Relaxed crystal structures

Rb2LiAs (Cmcm), relaxed in r2SCAN+rVV10:
{"group": "Cmcm", "cell": {"a": 10.525, "b": 8.165, "c": 6.161}, "sites": [["Rb", "8g", 0.1667, 0.3662, 0.25], ["Li", "4a", 0, 0, 0], ["As", "4c", 0, 0.763, 0.25]]}

In2AsP (R3m), relaxed in r2SCAN+rVV10:
{"group": "R3m", "cell": {"a": 4.23, "c": 20.731}, "sites": [["In", "3a", 0, 0, 0], ["In", "3a", 0, 0, 0.5045], ["As", "3a", 0, 0, 0.1269], ["P", "3a", 0, 0, 0.6275]]}

GaGe2As (R3m), relaxed in r2SCAN+rVV10:
{"group": "R3m", "cell": {"a": 3.996, "c": 19.636}, "sites": [["Ge", "3a", 0, 0, 0], ["As", "3a", 0, 0, 0.1245], ["Ga", "3a", 0, 0, 0.5005], ["Ge", "3a", 0, 0, 0.6254]]}

Ga2SbAs (I-42d), relaxed in r2SCANh:
{"group": "I-42d", "cell": {"a": 5.89, "c": 11.736}, "sites": [["As", "4a", 0, 0, 0], ["Sb", "4b", 0, 0, 0.5], ["Ga", "8d", 0.2255, 0.25, 0.125]]}
